Relaxed structures: Cmcm ZrSi2(010) on P21/m V2O5(001)

5 cells of ZrSi2(010) on 3 of V2O5(001), with [001] along [010]; the film is strained by +1.8% and −3.1% in the plane and +0.6% along its normal. The learned potential PET-MAD placed the film on the substrate, for up to three pairs of terminations. DFT then relaxed up to 6 Å on each side of the interface, with the rest of the substrate held and the rest of the film rigid, and the same atoms of each slab alone.

The interface (90 O, 40 Si, 36 V and 20 Zr atoms), relaxed in r2SCAN+rVV10:
186
Lattice="3.549 0 0 0 18.7446 0 0 0 48" pbc="T T F"
O 2.665 1.88 6.615
O 2.665 8.128 6.615
O 2.665 14.377 6.615
O 2.66 5.883 7.997
O 2.66 12.131 7.997
O 2.66 18.38 7.997
V 2.663 1.484 8.12
V 2.663 7.732 8.12
V 2.663 13.981 8.12
O 0.885 1.509 8.732
O 0.885 7.757 8.732
O 0.885 14.005 8.732
O 2.659 3.382 8.861
O 2.659 9.631 8.861
O 2.659 15.879 8.861
V 2.659 4.907 9.417
V 2.659 11.155 9.417
V 2.659 17.404 9.417
O 0.885 5.21 9.879
O 0.885 11.458 9.879
O 0.885 17.706 9.879
O 2.659 0.82 10.36
O 2.659 7.068 10.36
O 2.659 13.316 10.36
V 0.884 1.134 10.806
V 0.884 7.382 10.806
V 0.884 13.63 10.806
O 0.885 2.663 11.335
O 0.885 8.911 11.335
O 0.885 15.16 11.335
O 2.659 4.529 11.506
O 2.659 10.778 11.506
O 2.659 17.026 11.506
V 0.884 4.567 12.11
V 0.884 10.815 12.11
V 0.884 17.063 12.11
O 0.887 0.152 12.237
O 0.887 6.4 12.237
O 0.887 12.648 12.237
O 2.662 1.953 13.607
O 0.887 4.147 13.618
O 2.662 8.201 13.607
O 0.887 10.395 13.618
O 2.662 14.449 13.607
O 0.887 16.643 13.618
O 2.662 5.948 14.988
O 2.662 12.196 14.988
O 2.662 18.444 14.988
V 2.662 1.554 15.133
V 2.662 7.802 15.133
V 2.662 14.05 15.133
O 0.887 1.559 15.733
O 0.887 7.808 15.733
O 0.887 14.056 15.733
O 2.662 3.425 15.887
O 2.662 9.673 15.887
O 2.662 15.922 15.887
V 2.662 4.974 16.418
V 2.662 11.222 16.418
V 2.662 17.471 16.418
O 0.887 5.287 16.889
O 0.887 11.535 16.889
O 0.887 17.783 16.889
O 2.662 0.85 17.332
O 2.662 7.098 17.332
O 2.662 13.346 17.332
V 0.887 1.163 17.804
V 0.887 7.411 17.804
V 0.887 13.659 17.804
O 0.887 2.712 18.335
O 0.887 8.96 18.335
O 0.887 15.208 18.335
O 2.662 4.577 18.489
O 2.662 10.826 18.489
O 2.662 17.074 18.489
V 0.887 4.583 19.089
V 0.887 10.831 19.089
V 0.887 17.079 19.089
O 0.887 0.189 19.233
O 0.887 6.437 19.233
O 0.887 12.685 19.233
O 2.662 1.99 20.604
O 0.887 4.184 20.614
O 2.662 8.238 20.604
O 0.887 10.432 20.614
O 2.662 14.486 20.604
O 0.887 16.68 20.614
O 2.662 12.157 21.898
V 2.662 1.702 22.128
O 2.661 5.937 22.083
V 2.662 7.931 22.127
V 2.662 14.196 22.131
O 2.662 18.441 22.083
O 0.887 1.48 22.806
O 0.887 7.689 22.836
O 0.887 13.911 22.776
O 2.661 3.389 22.937
O 2.661 9.604 22.88
O 2.662 15.878 22.945
V 2.661 11.256 23.249
V 2.661 5 23.426
V 2.661 17.504 23.428
O 0.887 11.267 23.992
O 0.887 5.107 24.215
O 0.887 17.552 24.239
O 2.661 12.945 24.435
O 2.662 0.573 24.575
V 0.887 1.101 24.656
O 2.661 6.798 24.656
V 0.887 7.21 24.683
V 0.887 13.386 24.671
O 0.887 15.018 25.213
O 0.887 2.729 25.272
O 0.887 8.836 25.318
V 0.887 10.507 25.792
O 2.661 10.739 25.963
V 0.887 16.55 25.995
V 0.887 4.305 26.08
O 2.661 17.044 26.444
O 0.887 0.329 26.527
O 0.887 12.512 26.54
O 2.661 4.745 26.628
O 0.887 6.514 26.667
Zr 2.661 0.136 27.483
O 0.887 3.347 27.743
O 0.887 15.498 27.68
Zr 2.661 6.764 27.777
Zr 2.662 11.924 27.769
O 0.887 10.436 27.896
Zr 2.661 15.299 28.736
Zr 2.661 3.597 28.803
Si 0.887 9.018 28.875
Si 0.887 13.236 29.545
Si 0.887 17.64 29.465
Si 0.887 1.356 29.586
Si 0.887 5.606 29.66
Si 2.661 9.29 30.47
Si 2.661 16.916 30.953
Si 2.661 1.796 31.111
Si 2.661 13.077 31.124
Si 2.661 5.619 31.234
Zr 0.887 7.507 31.848
Zr 0.887 11.173 31.807
Zr 0.887 3.717 31.874
Zr 0.887 14.947 31.893
Zr 0.887 18.718 31.996
Si 0.887 1.844 34.007
Si 2.661 3.718 34.039
Si 0.887 5.593 34.007
Si 2.661 7.467 34.039
Si 0.887 9.342 34.007
Si 2.661 11.216 34.039
Si 0.887 13.091 34.007
Si 2.661 14.965 34.039
Si 0.887 16.84 34.007
Si 2.661 18.714 34.039
Zr 2.661 1.843 36.171
Zr 2.661 5.592 36.171
Zr 2.661 9.341 36.171
Zr 2.661 13.09 36.171
Zr 2.661 16.839 36.171
Si 0.886 3.718 36.963
Si 0.886 7.467 36.963
Si 0.886 11.216 36.963
Si 0.886 14.964 36.963
Si 0.886 18.713 36.963
Si 2.66 3.715 38.55
Si 2.66 7.464 38.55
Si 2.66 11.213 38.55
Si 2.66 14.962 38.55
Si 2.66 18.711 38.55
Zr 0.886 1.839 39.27
Zr 0.886 5.588 39.27
Zr 0.886 9.337 39.27
Zr 0.886 13.086 39.27
Zr 0.886 16.835 39.27
Si 0.887 3.72 41.445
Si 0.887 7.469 41.445
Si 0.887 11.217 41.445
Si 0.887 14.966 41.445
Si 0.887 18.715 41.445
Si 2.657 1.838 41.472
Si 2.657 5.587 41.472
Si 2.657 9.336 41.472
Si 2.657 13.085 41.472
Si 2.657 16.834 41.472

The strained slab of Cmcm ZrSi2(010) alone (40 Si and 20 Zr atoms), relaxed in r2SCAN+rVV10:
60
Lattice="3.549 0 0 0 18.7446 0 0 0 25.6" pbc="T T F"
Zr 2.662 0.052 6.512
Zr 2.662 3.802 6.512
Zr 2.662 7.551 6.512
Zr 2.662 11.299 6.512
Zr 2.662 15.049 6.512
Si 0.887 1.927 6.861
Si 0.887 5.676 6.86
Si 0.887 9.425 6.863
Si 0.887 13.174 6.86
Si 0.887 16.923 6.864
Si 2.661 1.927 8.572
Si 2.661 5.676 8.572
Si 2.661 9.425 8.573
Si 2.661 13.174 8.572
Si 2.661 16.923 8.574
Zr 0.887 0.053 9.475
Zr 0.887 3.802 9.475
Zr 0.887 7.551 9.475
Zr 0.887 11.3 9.475
Zr 0.887 15.048 9.475
Si 2.661 0.052 11.622
Si 0.887 1.927 11.59
Si 2.661 3.801 11.622
Si 0.887 5.676 11.59
Si 2.661 7.55 11.622
Si 0.887 9.425 11.59
Si 2.661 11.299 11.622
Si 0.887 13.174 11.59
Si 2.661 15.048 11.622
Si 0.887 16.923 11.59
Zr 2.661 1.927 13.753
Zr 2.661 5.676 13.753
Zr 2.661 9.425 13.753
Zr 2.661 13.174 13.753
Zr 2.661 16.922 13.753
Si 0.886 0.052 14.546
Si 0.886 3.801 14.546
Si 0.886 7.55 14.546
Si 0.886 11.299 14.546
Si 0.886 15.048 14.546
Si 2.66 0.049 16.133
Si 2.66 3.798 16.133
Si 2.66 7.547 16.133
Si 2.66 11.296 16.133
Si 2.66 15.045 16.133
Zr 0.886 1.923 16.853
Zr 0.886 5.672 16.853
Zr 0.886 9.421 16.853
Zr 0.886 13.169 16.853
Zr 0.886 16.918 16.853
Si 0.887 0.054 19.027
Si 0.887 3.803 19.027
Si 0.887 7.552 19.027
Si 0.887 11.301 19.027
Si 0.887 15.05 19.027
Si 2.657 1.922 19.055
Si 2.657 5.671 19.055
Si 2.657 9.419 19.055
Si 2.657 13.168 19.055
Si 2.657 16.917 19.055
